Relaxed point defects in Na2CaCu2Ge2Se6 (C2)

Each is one defect in a periodic cell, named by the atoms that it adds and removes. Nearby atoms may have rearranged, and its site needn't be the most stable one. Unless it was free, the lattice is the bulk crystal's, which may come from another functional.

Cu in place of one Na atom (Ca4Cu9Ge8Na7Se24, charge -1, atomic moments summing to 0.7 μB), relaxed in r2SCAN+rVV10:
52
Lattice="-5.607 -5.8892 7.7955 -5.607 5.8892 7.7955 -7.9986 -5.8892 -7.831" pbc="T T T"
Ge -8.064 -6.037 -6.572
Cu -8.317 -3.768 -3.88
Se -8.112 -5.856 -2.309
Se -8.069 -1.967 -2.091
Se -11.468 -7.926 -1.915
Se -11.449 -3.93 -1.864
Cu -6.863 -3.94 -1.623
Ge -10.309 -5.922 -1.359
Ca -3.437 -2.112 -0.065
Ca -10.212 -2.003 -0.048
Ge -10.16 -5.984 1.076
Ge -6.761 -0.054 1.141
Cu -6.735 -4.022 1.34
Cu -13.588 -4.045 1.362
Se -9.025 -7.95 1.795
Se -9.06 -3.994 1.793
Se -12.519 -9.929 1.905
Se -12.384 -6.013 1.935
Se -12.426 -2.047 1.897
Se -5.633 -2.01 1.891
Se -9.009 -0.139 1.939
Se -2.304 -0.309 1.971
Na -11.231 -7.972 3.822
Na -11.289 -3.96 3.84
Na -14.787 -2.227 3.824
Na -4.519 -3.98 3.86
Na -7.902 -2.125 3.873
Na -7.871 1.903 3.856
Se -17.014 -5.981 5.82
Se -10.179 -6.026 5.756
Se -10.203 -2.02 5.757
Se -6.804 -0.142 5.806
Se -10.158 1.897 5.79
Se -6.821 3.9 5.816
Se -13.533 -3.926 5.866
Se -6.739 -3.943 5.954
Cu -9.068 -4.011 6.279
Cu -15.845 -3.991 6.38
Cu -5.753 1.878 6.442
Ge -12.437 -5.958 6.503
Ge -9.055 -0.103 6.655
Ca -12.401 -1.866 7.661
Ca -5.758 -1.99 7.929
Ge -8.861 -0.353 9.133
Cu -15.809 -4.064 9.182
Cu -8.935 -4.092 9.534
Se -11.28 -3.904 9.566
Se -7.904 1.846 9.639
Se -11.246 -0.137 9.746
Se -7.55 -2.37 10.28
Na -10.101 -2.134 11.708
Ge -11.272 -0.075 14.419

Cu in place of one Na atom (Ca4Cu9Ge8Na7Se24, charge -5, atomic moments summing to 0.7 μB), loosely relaxed in r2SCAN+rVV10:
52
Lattice="-5.607 -5.8892 7.7955 -5.607 5.8892 7.7955 -7.9986 -5.8892 -7.831" pbc="T T T"
Ge -7.976 -5.975 -6.566
Cu -8.708 -3.768 -3.201
Se -7.877 -6.011 -2.866
Se -11.623 -7.777 -1.91
Cu -6.504 -4.579 -1.666
Se -11.485 -3.941 -1.678
Ge -10.088 -5.942 -1.366
Se -7.814 -2.708 -1.192
Ca -3.532 -2.03 -0.184
Ca -10.212 -2.044 0.101
Cu -6.946 -3.892 0.794
Ge -6.712 0.016 0.798
Ge -10.225 -5.937 1.175
Cu -13.64 -4.046 1.37
Se -12.255 -9.91 1.625
Se -5.658 -1.921 1.802
Se -2.271 -0.272 1.834
Se -12.451 -2.061 1.915
Se -8.884 -0.076 1.892
Se -9.013 -7.858 1.993
Se -12.515 -5.998 2.088
Se -9.154 -3.983 2.089
Se -15.316 -8.433 2.858
Na -7.677 1.851 3.718
Na -4.529 -3.863 3.825
Na -14.945 -2.273 3.801
Na -7.875 -2.052 3.84
Na -11.65 -8.112 3.923
Na -11.423 -3.915 3.976
Se -9.921 1.911 5.555
Se -10.21 -5.99 5.715
Se -16.952 -5.994 5.792
Se -10.176 -2.025 5.805
Se -6.804 3.91 5.771
Se -6.768 -0.216 5.871
Se -6.677 -3.938 5.988
Ge -12.768 -5.966 6.086
Se -13.73 -3.552 6.113
Cu -9.021 -4.04 6.232
Cu -16.048 -3.872 6.356
Cu -5.813 1.863 6.454
Ge -9.038 -0.051 6.65
Ca -12.471 -1.626 7.702
Ca -5.876 -1.994 8.126
Cu -15.543 -3.976 8.948
Ge -8.952 -0.338 9.122
Se -11.196 -3.823 9.442
Se -7.973 1.939 9.492
Se -11.339 0.165 9.65
Cu -8.855 -4.001 9.652
Na -9.969 -2.156 11.737
Ge -11.209 -0.103 14.418

Cu in place of one Na atom (Ca4Cu9Ge8Na7Se24, charge +1, atomic moments summing to 0.8 μB), relaxed in r2SCAN+rVV10:
52
Lattice="-5.607 -5.8892 7.7955 -5.607 5.8892 7.7955 -7.9986 -5.8892 -7.831" pbc="T T T"
Ge -8.061 -5.987 -6.522
Na -9.15 -3.973 -3.911
Se -7.979 -6.009 -2.093
Se -11.439 -7.87 -1.975
Se -8.022 -2.03 -1.962
Se -11.331 -3.956 -1.872
Cu -6.865 -4.037 -1.434
Ge -10.209 -5.984 -1.293
Ca -13.602 -7.893 0.015
Ca -10.258 -1.997 0.024
Ca -3.423 -1.91 -0.005
Ge -10.162 -5.984 1.137
Cu -13.525 -4.078 1.136
Ge -6.858 -0.014 1.138
Cu -6.74 -3.997 1.33
Se -9.054 -3.981 1.823
Se -12.535 -9.885 1.915
Se -9.033 -7.926 1.888
Se -5.684 -1.959 1.866
Se -12.404 -5.99 1.975
Se -9.081 -0.109 1.984
Se -2.305 -0.121 2.049
Se -12.567 -2.087 2.066
Cu -14.113 -3.492 3.523
Na -11.311 -8.043 3.886
Na -11.097 -3.94 3.872
Na -4.505 -3.854 3.895
Na -7.888 -2.111 3.891
Na -7.921 1.944 3.899
Se -16.99 -6.016 5.796
Se -10.224 -5.981 5.773
Se -13.571 -3.858 5.778
Se -6.773 -0.127 5.826
Se -10.138 -2.031 5.916
Se -6.791 3.88 5.885
Se -6.709 -3.981 5.958
Se -10.135 1.932 5.961
Cu -15.899 -3.974 6.211
Cu -5.65 1.869 6.344
Cu -9.018 -4.054 6.441
Ge -12.505 -5.948 6.491
Ge -9.008 -0.054 6.624
Ca -12.415 -1.86 7.763
Ge -8.946 -0.081 9.06
Cu -15.837 -4.008 9.229
Cu -9.014 -4.039 9.187
Se -11.348 -3.918 9.601
Se -7.842 1.993 9.703
Se -7.848 -2.046 9.761
Se -11.207 -0.055 9.824
Na -10.134 -2.136 11.7
Ge -11.23 -0.093 14.453

Cu in place of one Ca atom (Ca3Cu9Ge8Na8Se24, charge +1, atomic moments summing to 1.6 μB), relaxed in r2SCAN+rVV10:
52
Lattice="-5.607 -5.8892 7.7955 -5.607 5.8892 7.7955 -7.9986 -5.8892 -7.831" pbc="T T T"
Ge -7.996 -5.952 -6.63
Na -9.115 -3.915 -3.957
Se -8.037 -6.043 -2.036
Se -11.329 -3.958 -1.921
Se -7.923 -2.055 -1.942
Se -11.562 -7.958 -1.733
Cu -6.809 -4.093 -1.434
Ge -10.295 -5.981 -1.238
Ca -10.184 -1.999 -0.025
Ca -3.42 -1.998 -0.023
Ge -10.238 -5.995 1.169
Ge -6.791 -0.071 1.192
Cu -6.79 -4.091 1.38
Cu -13.545 -4.009 1.361
Se -12.558 -9.705 1.631
Se -12.569 -6.122 1.736
Se -9.061 -7.917 1.894
Se -9.111 -4.009 1.875
Se -5.682 -2.053 1.897
Se -12.417 -1.994 1.905
Se -9.044 -0.089 1.983
Se -2.246 -0.12 1.985
Na -11.333 -8.018 3.834
Na -11.325 -3.931 3.865
Na -4.49 -3.91 3.913
Na -14.721 -2.139 3.85
Na -7.881 -2.123 3.914
Na -7.885 1.968 3.878
Se -16.966 -6.01 5.762
Se -10.168 -5.98 5.761
Se -6.791 3.896 5.844
Se -13.547 -3.967 5.882
Se -10.148 -2.03 5.851
Se -10.095 1.877 5.874
Se -6.64 -0.235 6.012
Se -6.657 -3.815 6.122
Cu -15.859 -3.991 6.389
Cu -8.987 -4.021 6.422
Cu -5.666 1.877 6.38
Ge -12.419 -5.961 6.56
Ge -8.969 -0.109 6.583
Cu -5.607 -2.06 7.788
Ca -12.409 -1.981 7.772
Ge -8.916 -0.094 8.989
Cu -15.833 -4.018 9.118
Cu -8.956 -3.987 9.152
Se -7.644 -2.067 9.483
Se -11.269 -3.966 9.659
Se -7.883 1.932 9.668
Se -11.174 -0.153 9.786
Na -10.1 -2.141 11.692
Ge -11.214 -0.06 14.382

Cu in place of one Ca atom (Ca3Cu9Ge8Na8Se24, charge -1), loosely relaxed in r2SCAN+rVV10:
52
Lattice="-5.607 -5.8892 7.7955 -5.607 5.8892 7.7955 -7.9986 -5.8892 -7.831" pbc="T T T"
Ge -7.959 -5.894 -6.613
Na -9.06 -3.945 -3.96
Se -7.966 -6.017 -2.014
Se -11.426 -7.926 -1.921
Se -11.293 -3.982 -1.932
Se -7.964 -2.053 -1.921
Cu -6.789 -4.046 -1.425
Ge -10.241 -6.019 -1.251
Ca -10.236 -2.007 -0.016
Ca -3.374 -2.004 -0.002
Ge -10.243 -5.988 1.174
Ge -6.801 -0.078 1.196
Cu -13.549 -4 1.403
Cu -6.792 -4.034 1.395
Se -12.574 -9.681 1.657
Se -9.039 -7.909 1.911
Se -12.492 -6.049 1.876
Se -9.11 -3.982 1.855
Se -12.441 -1.978 1.932
Se -5.642 -2.028 1.906
Se -9.055 -0.099 1.973
Se -2.233 -0.104 1.97
Na -11.355 -8.038 3.823
Na -11.342 -3.998 3.84
Na -4.492 -3.909 3.926
Na -14.772 -2.109 3.886
Na -7.893 -2.136 3.906
Na -7.884 1.934 3.908
Se -16.965 -6.011 5.767
Se -10.173 -6.033 5.791
Se -13.513 -3.973 5.894
Se -10.174 -2.032 5.861
Se -10.076 1.903 5.899
Se -6.749 3.836 5.875
Se -6.693 -3.903 5.995
Se -6.679 -0.249 6.007
Cu -15.835 -3.992 6.343
Cu -9.021 -4.043 6.34
Cu -5.619 1.828 6.415
Ge -12.425 -5.979 6.565
Ge -8.983 -0.107 6.607
Cu -6.349 -2.101 7.627
Ca -12.416 -1.979 7.786
Ge -8.98 -0.095 9.028
Cu -15.852 -4.004 9.185
Cu -8.995 -3.996 9.214
Se -7.754 -2.037 9.629
Se -11.309 -3.963 9.675
Se -7.894 1.921 9.694
Se -11.237 -0.125 9.804
Na -10.078 -2.139 11.703
Ge -11.224 -0.068 14.387

Cu in place of one Ca atom (Ca3Cu9Ge8Na8Se24, charge +2, atomic moments summing to 0.8 μB), relaxed in r2SCAN+rVV10:
52
Lattice="-5.607 -5.8892 7.7955 -5.607 5.8892 7.7955 -7.9986 -5.8892 -7.831" pbc="T T T"
Ge -8.001 -5.944 -6.632
Na -9.112 -3.926 -3.957
Se -8.063 -6.065 -2.037
Se -11.333 -3.949 -1.891
Se -7.928 -2.06 -1.944
Se -11.611 -7.963 -1.676
Cu -6.854 -4.115 -1.417
Ge -10.317 -5.978 -1.214
Ca -10.172 -1.984 -0.004
Ca -3.433 -1.985 -0.043
Ge -10.221 -5.986 1.192
Ge -6.775 -0.066 1.192
Cu -6.741 -4.104 1.36
Cu -13.537 -4.012 1.356
Se -12.553 -9.701 1.634
Se -12.562 -6.102 1.761
Se -9.066 -7.922 1.907
Se -9.065 -4.013 1.871
Se -12.425 -1.985 1.904
Se -5.673 -2.05 1.903
Se -9.025 -0.077 1.997
Se -2.249 -0.11 1.974
Na -11.339 -8.009 3.842
Na -14.708 -2.144 3.824
Na -11.329 -3.919 3.861
Na -4.489 -3.919 3.907
Na -7.88 -2.122 3.906
Na -7.893 1.978 3.882
Se -10.193 -5.969 5.745
Se -16.965 -6.004 5.765
Se -10.147 -2.044 5.846
Se -6.776 3.885 5.847
Se -13.571 -3.961 5.882
Se -10.139 1.865 5.878
Se -6.644 -0.233 6
Se -6.661 -3.825 6.104
Cu -15.879 -3.982 6.43
Cu -8.985 -4.036 6.405
Cu -5.668 1.855 6.394
Ge -12.44 -5.956 6.559
Ge -8.99 -0.11 6.569
Ca -12.411 -1.995 7.776
Cu -5.612 -2.042 7.784
Ge -8.891 -0.089 8.973
Cu -15.83 -4.025 9.129
Cu -8.938 -3.971 9.107
Se -7.593 -2.07 9.431
Se -7.875 1.943 9.637
Se -11.248 -3.962 9.662
Se -11.146 -0.171 9.783
Na -10.111 -2.148 11.713
Ge -11.209 -0.064 14.378

Cu in place of one Ge atom (Ca4Cu9Ge7Na8Se24, charge +1), relaxed in r2SCAN+rVV10:
52
Lattice="-5.607 -5.8892 7.7955 -5.607 5.8892 7.7955 -7.9986 -5.8892 -7.831" pbc="T T T"
Na -9.055 -3.995 -4.007
Se -11.373 -7.897 -1.985
Se -7.96 -6.011 -2.006
Se -7.994 -2.022 -1.976
Se -11.306 -3.982 -1.94
Cu -6.836 -4.004 -1.45
Ge -10.214 -5.969 -1.252
Ca -10.191 -2.024 -0.041
Ca -3.438 -2.001 -0.039
Ge -10.204 -5.972 1.184
Ge -6.776 -0.092 1.169
Cu -13.641 -4.143 1.392
Cu -6.779 -4.01 1.368
Cu -13.405 -0.07 1.42
Se -12.47 -9.793 1.654
Se -12.53 -2.149 1.699
Se -2.152 -0.128 1.809
Se -9.066 -7.946 1.894
Se -9.097 -3.982 1.879
Se -5.634 -2.027 1.943
Se -12.425 -6.052 2.038
Se -9.038 -0.131 1.982
Na -11.348 -8.103 3.839
Na -11.356 -3.89 3.833
Na -14.707 -2.071 3.805
Na -7.899 -2.161 3.916
Na -7.902 1.989 3.909
Na -4.553 -3.993 3.96
Se -10.188 -6.018 5.749
Se -10.177 -2.039 5.833
Se -6.782 -0.092 5.753
Se -17.002 -5.981 5.9
Se -13.519 -3.957 5.886
Se -10.128 1.911 5.874
Se -6.731 3.901 6.004
Se -6.721 -3.98 6.076
Cu -15.827 -3.994 6.34
Cu -9.046 -4.045 6.359
Cu -5.619 1.872 6.395
Ge -12.43 -5.977 6.526
Ge -9.03 -0.085 6.543
Ca -12.393 -1.998 7.777
Ca -5.604 -1.881 7.786
Ge -9.015 -0.091 8.971
Cu -15.759 -4.066 9.106
Cu -8.955 -4.1 9.208
Se -11.268 -3.998 9.685
Se -7.885 -2.048 9.703
Se -7.937 1.904 9.675
Se -11.255 -0.116 9.777
Na -10.113 -2.077 11.746
Ge -11.216 -0.055 14.602

Cu in place of one Ge atom (Ca4Cu9Ge7Na8Se24, charge -1), relaxed in r2SCAN+rVV10:
52
Lattice="-5.607 -5.8892 7.7955 -5.607 5.8892 7.7955 -7.9986 -5.8892 -7.831" pbc="T T T"
Cu -7.969 -5.979 -6.392
Na -9.03 -4.036 -4.099
Se -11.366 -7.899 -2.006
Se -7.965 -6.01 -2.019
Se -7.988 -2.029 -1.996
Se -11.294 -3.98 -1.943
Cu -6.828 -4.01 -1.447
Ge -10.221 -5.974 -1.243
Ca -13.594 -7.864 -0.032
Ca -10.2 -2.01 -0.019
Ca -3.405 -1.953 0.011
Ge -10.192 -5.984 1.196
Ge -6.809 -0.101 1.194
Cu -13.604 -4.106 1.419
Cu -6.776 -4.049 1.375
Se -12.412 -9.859 1.599
Se -12.459 -2.11 1.682
Se -2.276 -0.091 1.842
Se -8.956 -7.87 1.929
Se -9.079 -3.986 1.852
Se -5.652 -2.05 1.917
Se -12.427 -6.066 2.004
Se -9.048 -0.13 1.975
Na -14.691 -2.031 3.718
Na -11.351 -8.134 3.782
Na -11.354 -3.848 3.773
Na -4.534 -4.007 3.936
Na -7.887 -2.166 3.904
Na -7.915 1.968 3.931
Se -10.193 -6.012 5.751
Se -10.154 -2.047 5.842
Se -6.768 -0.099 5.789
Se -17.013 -5.996 5.878
Se -13.531 -3.975 5.858
Se -10.114 1.927 5.903
Se -6.698 -4.023 6.024
Se -6.725 3.914 5.991
Cu -9.023 -4.056 6.405
Cu -15.843 -4.003 6.369
Cu -5.612 1.888 6.42
Ge -12.433 -5.981 6.542
Ge -9.02 -0.083 6.573
Ca -12.404 -2.016 7.743
Ge -8.998 -0.088 9.003
Cu -15.704 -3.973 9.187
Cu -9.082 -4.025 9.257
Se -11.389 -3.958 9.692
Se -7.873 -2.05 9.699
Se -7.918 1.911 9.674
Se -11.254 -0.152 9.755
Na -10.12 -2.09 11.74
Ge -11.192 -0.07 14.706

Cu in place of one Ge atom (Ca4Cu9Ge7Na8Se24, charge -3), loosely relaxed in r2SCAN+rVV10:
52
Lattice="-5.607 -5.8892 7.7955 -5.607 5.8892 7.7955 -7.9986 -5.8892 -7.831" pbc="T T T"
Cu -8.01 -5.985 -6.384
Na -9.027 -4.07 -4.075
Se -11.358 -7.92 -1.985
Se -7.972 -6.012 -1.991
Se -11.307 -3.955 -1.937
Se -8.031 -2.054 -1.919
Cu -6.816 -4.017 -1.429
Ge -10.242 -5.962 -1.247
Ca -13.581 -8.105 -0.018
Ca -10.414 -1.9 0.013
Ca -3.218 -1.887 -0.019
Ge -10.208 -5.962 1.181
Ge -6.798 -0.12 1.189
Cu -6.789 -4.051 1.354
Cu -13.561 -4.027 1.402
Se -9.099 -3.935 1.786
Se -5.606 -2.071 1.843
Se -12.402 -9.874 1.866
Se -8.953 -7.838 1.914
Se -12.457 -6.065 1.919
Se -12.431 -2.073 1.98
Se -9.038 -0.123 1.975
Se -2.334 -0.097 1.997
Na -11.375 -8.08 3.813
Na -11.33 -3.917 3.8
Na -14.682 -2.004 3.756
Na -4.529 -4.008 3.918
Na -7.856 -2.159 3.895
Na -7.918 1.941 3.934
Se -16.969 -5.992 5.694
Se -6.755 3.886 5.724
Se -10.199 -6.016 5.761
Se -6.726 -4.018 5.806
Se -10.171 -2.016 5.846
Se -13.511 -3.981 5.88
Se -6.74 -0.139 5.851
Se -10.099 1.954 5.949
Cu -15.833 -4.039 6.368
Cu -9.016 -4.033 6.369
Cu -5.645 1.914 6.386
Ge -12.445 -6.003 6.554
Ge -9 -0.076 6.583
Ca -12.405 -2.014 7.747
Ge -8.965 -0.075 9.006
Cu -15.719 -3.954 9.219
Cu -9.086 -4.049 9.212
Se -11.398 -3.962 9.67
Se -7.875 -2.073 9.682
Se -11.24 -0.147 9.726
Se -7.89 1.936 9.679
Na -10.106 -2.092 11.701
Ge -11.208 -0.099 14.702

Cu in place of one Ge atom (Ca4Cu9Ge7Na8Se24, charge -2, atomic moments summing to 0.7 μB), relaxed in r2SCAN+rVV10:
52
Lattice="-5.607 -5.8892 7.7955 -5.607 5.8892 7.7955 -7.9986 -5.8892 -7.831" pbc="T T T"
Cu -7.965 -5.978 -6.411
Na -9.02 -4.052 -4.095
Se -11.357 -7.908 -1.991
Se -7.971 -6.016 -2.013
Se -11.299 -3.965 -1.939
Se -8.017 -2.046 -1.941
Cu -6.827 -4.019 -1.437
Ge -10.228 -5.964 -1.24
Ca -13.578 -7.992 -0.016
Ca -10.324 -1.952 0.012
Ca -3.328 -1.943 -0.02
Ge -10.193 -5.973 1.193
Ge -6.8 -0.112 1.194
Cu -13.579 -4.056 1.413
Cu -6.774 -4.048 1.363
Se -12.399 -9.857 1.771
Se -9.081 -3.957 1.814
Se -8.941 -7.847 1.93
Se -12.433 -2.085 1.888
Se -5.621 -2.059 1.885
Se -2.289 -0.093 1.866
Se -12.437 -6.058 1.955
Se -9.037 -0.125 1.982
Na -14.697 -2.014 3.731
Na -11.375 -8.092 3.804
Na -11.337 -3.896 3.791
Na -4.529 -4.005 3.929
Na -7.87 -2.166 3.901
Na -7.911 1.954 3.938
Se -17.016 -5.993 5.802
Se -10.205 -6.019 5.753
Se -10.172 -2.033 5.84
Se -6.757 -0.126 5.824
Se -6.742 3.897 5.847
Se -13.528 -3.979 5.868
Se -6.718 -4.016 5.906
Se -10.114 1.93 5.914
Cu -15.842 -4.024 6.374
Cu -9.033 -4.045 6.374
Cu -5.628 1.894 6.394
Ge -12.446 -5.991 6.553
Ge -9.014 -0.087 6.574
Ca -12.407 -2.018 7.744
Ge -8.978 -0.08 9
Cu -15.699 -3.956 9.23
Cu -9.082 -4.035 9.215
Se -11.388 -3.961 9.682
Se -7.873 -2.06 9.687
Se -11.24 -0.148 9.738
Se -7.902 1.925 9.67
Na -10.104 -2.091 11.716
Ge -11.233 -0.079 14.681

Cu in place of one Se atom (Ca4Cu9Ge8Na8Se23, charge +1), loosely relaxed in r2SCAN+rVV10:
52
Lattice="-5.607 -5.8892 7.7955 -5.607 5.8892 7.7955 -7.9986 -5.8892 -7.831" pbc="T T T"
Na -9.098 -3.949 -3.875
Se -7.963 -6.014 -1.979
Se -7.94 -2.054 -1.986
Se -11.35 -4.048 -1.938
Se -11.333 -8.047 -1.76
Cu -6.792 -4.034 -1.383
Ge -10.2 -5.978 -1.194
Ca -10.16 -2.126 -0.094
Ca -13.657 -7.967 0.114
Ca -3.529 -2.004 0.193
Cu -10.554 -8.893 0.331
Ge -10.2 -5.952 1.237
Ge -13.463 -0.195 1.18
Ge -7.342 0.053 1.268
Cu -6.72 -3.968 1.402
Cu -13.601 -4.09 1.48
Cu -9.622 0.852 1.483
Se -11.951 -10.206 1.879
Se -9.041 -7.949 1.898
Se -9.059 -3.993 1.917
Se -12.34 -2.14 1.9
Se -12.439 -6.074 2.036
Se -5.932 -1.837 1.974
Se -2.11 -0.104 2.056
Na -11.24 -8.044 3.948
Na -11.235 -4.041 3.943
Na -4.625 -3.909 3.903
Na -14.609 -2.125 3.888
Na -7.892 -2.223 4.033
Na -7.833 1.964 4.021
Se -17.012 -6.199 5.678
Se -13.459 -3.968 5.828
Se -10.147 -2.042 5.891
Se -6.744 -0.181 5.911
Se -10.206 -6.05 5.965
Se -6.709 -4.022 6.02
Se -10.075 1.887 5.991
Se -6.854 3.807 6.028
Cu -15.733 -4.317 6.082
Cu -9.048 -4.059 6.476
Cu -5.646 1.84 6.474
Ge -12.484 -5.987 6.669
Ge -8.995 -0.121 6.68
Ca -12.377 -1.994 7.791
Ge -8.992 -0.129 9.108
Cu -9.113 -4.187 9.165
Se -11.43 -4.039 9.655
Se -7.946 -2.183 9.766
Se -11.267 -0.103 9.812
Se -7.917 1.881 9.808
Na -10.276 -2.24 11.661
Ge -11.219 -0.158 14.392

Cu in place of one Se atom (Ca4Cu9Ge8Na8Se23, charge +3), loosely relaxed in r2SCAN+rVV10:
52
Lattice="-5.607 -5.8892 7.7955 -5.607 5.8892 7.7955 -7.9986 -5.8892 -7.831" pbc="T T T"
Ge -8.195 -6.058 -6.662
Se -6.794 -4.459 -5.679
Na -9.077 -3.928 -3.858
Se -7.932 -5.964 -1.954
Se -7.841 -1.973 -1.991
Se -11.359 -7.851 -1.926
Se -11.211 -3.865 -1.847
Cu -6.745 -3.986 -1.408
Ge -10.18 -5.926 -1.192
Ca -9.939 -1.96 -0.041
Ca -3.66 -1.937 0.022
Ca -13.264 -8.15 0.267
Ge -10.179 -5.955 1.222
Ge -6.748 -0.056 1.213
Cu -6.78 -4.008 1.429
Se -9.059 -7.941 1.9
Se -9.09 -3.96 1.923
Se -5.674 -2.008 2.041
Se -8.986 -0.091 2.027
Se -2.372 -0.004 2
Se -12.393 -5.944 2.071
Na -11.233 -7.988 3.88
Na -11.285 -3.925 3.902
Na -7.898 -2.146 3.947
Na -7.893 1.934 3.864
Na -4.464 -3.85 3.974
Na -14.754 -2.044 3.98
Se -10.119 -5.927 5.771
Se -6.821 3.907 5.836
Se -16.881 -5.959 5.866
Se -13.462 -3.884 5.945
Se -10.121 -1.979 5.9
Se -10.035 1.917 5.883
Se -6.669 -3.887 6.115
Se -6.588 -0.169 6.135
Cu -5.519 1.937 6.159
Cu -8.987 -3.961 6.425
Cu -15.78 -3.934 6.4
Ge -12.358 -5.894 6.565
Ge -8.954 -0.05 6.614
Ca -12.353 -1.909 7.866
Cu -6.347 3.304 8.118
Cu -6.011 0.757 8.353
Ge -8.928 -0.031 9.027
Cu -15.806 -4.031 9.147
Cu -8.983 -3.803 9.16
Se -11.251 -3.952 9.734
Se -7.663 2.039 9.652
Se -7.704 -1.934 9.793
Se -11.142 -0.023 9.904
Na -9.948 -2.075 11.695
Ge -11.16 -0.056 14.286

Cu in place of one Se atom (Ca4Cu9Ge8Na8Se23, charge -1), loosely relaxed in r2SCAN+rVV10:
52
Lattice="-5.607 -5.8892 7.7955 -5.607 5.8892 7.7955 -7.9986 -5.8892 -7.831" pbc="T T T"
Ge -8.018 -5.983 -6.619
Na -9.195 -4.104 -3.826
Se -7.929 -2.052 -2.103
Se -7.955 -6.072 -1.91
Se -11.285 -4.134 -1.816
Se -11.258 -8.014 -1.634
Cu -6.841 -4.039 -1.455
Ge -10.091 -5.992 -0.795
Ca -10.186 -1.965 -0.2
Ca -3.44 -2.042 -0.024
Cu -10.98 -9.105 0.514
Ge -7.048 -0.215 1.197
Cu -13.6 -4.004 1.421
Cu -6.706 -3.975 1.498
Ge -9.848 -5.885 1.734
Se -8.996 -3.48 1.792
Se -12.401 -1.998 1.849
Se -12.402 -5.952 1.946
Se -12.68 -9.862 1.96
Se -5.565 -1.969 1.952
Se -2.255 -0.232 1.981
Na -11.269 -8.055 3.774
Na -11.208 -3.92 3.792
Na -7.803 -2.119 3.932
Na -7.811 1.918 3.919
Na -4.511 -3.867 3.952
Na -14.655 -2.126 3.958
Se -10.071 -6.079 5.697
Se -17.013 -6.049 5.671
Se -13.35 -4.06 5.804
Se -10.176 -2.062 5.87
Se -6.805 -0.104 5.854
Se -10.12 1.867 5.889
Se -6.74 3.82 5.914
Se -6.694 -3.935 5.964
Cu -15.615 -4.28 6.334
Cu -9.024 -4.061 6.357
Cu -5.584 1.837 6.531
Ge -12.297 -6.096 6.566
Ge -9.064 -0.114 6.642
Ca -12.422 -2.108 7.832
Ca -5.7 -1.894 7.913
Cu -14.596 -4.826 8.705
Ge -9.07 -0.12 9.083
Cu -8.983 -4.112 9.219
Se -11.299 -4.128 9.607
Se -14.708 -2.664 9.585
Se -7.943 1.897 9.717
Se -7.922 -2.076 9.795
Se -11.335 -0.149 9.837
Na -10.178 -2.317 11.69
Ge -11.235 -0.076 14.381

Cu in place of one Se atom (Ca4Cu9Ge8Na8Se23, charge -3), loosely relaxed in r2SCAN+rVV10:
52
Lattice="-5.607 -5.8892 7.7955 -5.607 5.8892 7.7955 -7.9986 -5.8892 -7.831" pbc="T T T"
Na -9.15 -3.919 -3.95
Se -7.947 -6.03 -2.089
Se -11.386 -4.128 -2.051
Se -11.334 -8.011 -2.035
Se -7.948 -2.005 -1.928
Cu -6.832 -4.025 -1.444
Ge -10.203 -6.061 -1.304
Ca -10.289 -2.196 -0.205
Ca -3.347 -1.938 0.005
Ge -10.165 -6.119 1.136
Cu -6.823 -3.966 1.334
Cu -13.15 -3.798 1.443
Ge -13.488 -0.146 1.537
Ge -6.939 0.008 1.648
Se -12.715 -9.584 1.826
Se -12.406 -6.079 1.848
Se -9.109 -4.082 1.789
Se -5.553 -2.067 1.873
Se -2.323 -0.038 1.944
Cu -12 -1.813 2.044
Se -9.988 -0.542 2.061
Na -4.522 -3.964 3.823
Na -14.635 -2.155 3.755
Na -7.991 -2.102 3.767
Na -7.861 1.984 3.841
Na -11.353 -8.006 3.866
Na -11.334 -4.094 3.859
Se -17.015 -6.039 5.74
Se -6.797 -0.065 5.696
Se -10.149 -2.058 5.834
Se -10.245 -6.019 5.877
Se -13.482 -4.022 5.922
Se -6.707 -4.031 5.897
Se -10.11 1.939 5.886
Se -6.745 3.901 5.861
Cu -15.796 -4.113 6.349
Cu -9.014 -4.061 6.443
Ge -9.024 -0.081 6.55
Cu -5.654 1.905 6.527
Ge -12.454 -5.984 6.905
Ca -5.649 -1.951 7.648
Ca -12.364 -2.007 7.743
Ge -8.91 0.041 8.986
Cu -8.826 -3.836 9.141
Cu -16.025 -4.16 9.326
Se -7.571 1.978 9.493
Se -11.114 -3.819 9.56
Se -14.661 -2.253 9.58
Se -7.711 -1.859 9.729
Se -11.228 -0.038 9.677
Na -10.182 -2.043 11.613
Ge -11.194 -0.093 14.63

Cu in place of one Se atom (Ca4Cu9Ge8Na8Se23, charge +2, atomic moments summing to 0.7 μB), relaxed in r2SCAN+rVV10:
52
Lattice="-5.607 -5.8892 7.7955 -5.607 5.8892 7.7955 -7.9986 -5.8892 -7.831" pbc="T T T"
Se -6.789 -4.344 -5.728
Na -9.055 -3.962 -3.914
Se -7.92 -5.985 -1.97
Se -7.875 -1.972 -1.979
Se -11.362 -7.849 -1.922
Se -11.18 -3.869 -1.888
Cu -6.772 -3.988 -1.421
Ge -10.171 -5.927 -1.209
Ca -10.023 -1.896 -0.059
Ca -3.576 -1.911 0.028
Ca -13.355 -8.163 0.213
Ge -10.186 -5.939 1.208
Ge -13.597 -0.364 1.23
Ge -6.741 -0.051 1.212
Cu -6.803 -3.99 1.418
Se -9.026 -7.893 1.913
Se -9.125 -3.915 1.885
Se -5.656 -2.006 2.005
Se -8.982 -0.067 2.026
Se -2.269 -0.046 1.959
Se -12.406 -5.966 2.055
Na -11.259 -8.028 3.862
Na -11.298 -3.923 3.887
Na -7.882 -2.129 3.924
Na -14.783 -2.034 3.935
Na -7.874 2.001 3.91
Na -4.489 -3.871 3.96
Se -16.911 -5.929 5.821
Se -10.126 -5.938 5.765
Se -13.46 -3.889 5.923
Se -10.122 -1.978 5.877
Se -10.054 1.946 5.905
Se -6.68 -3.888 6.001
Se -6.762 3.909 5.968
Se -6.615 -0.137 6.138
Cu -5.475 1.931 6.215
Cu -8.99 -3.972 6.426
Cu -15.775 -3.931 6.395
Ge -12.363 -5.902 6.564
Ge -8.986 -0.038 6.614
Ca -12.348 -1.94 7.845
Cu -6.229 3.244 8.261
Cu -6.049 0.731 8.379
Ge -8.979 -0.037 9.029
Cu -15.781 -3.988 9.18
Cu -8.943 -3.89 9.176
Se -11.241 -3.958 9.734
Se -7.741 1.994 9.681
Se -7.76 -1.944 9.783
Se -11.201 -0.038 9.878
Na -10.002 -2.04 11.723
Ge -11.156 0.018 14.428
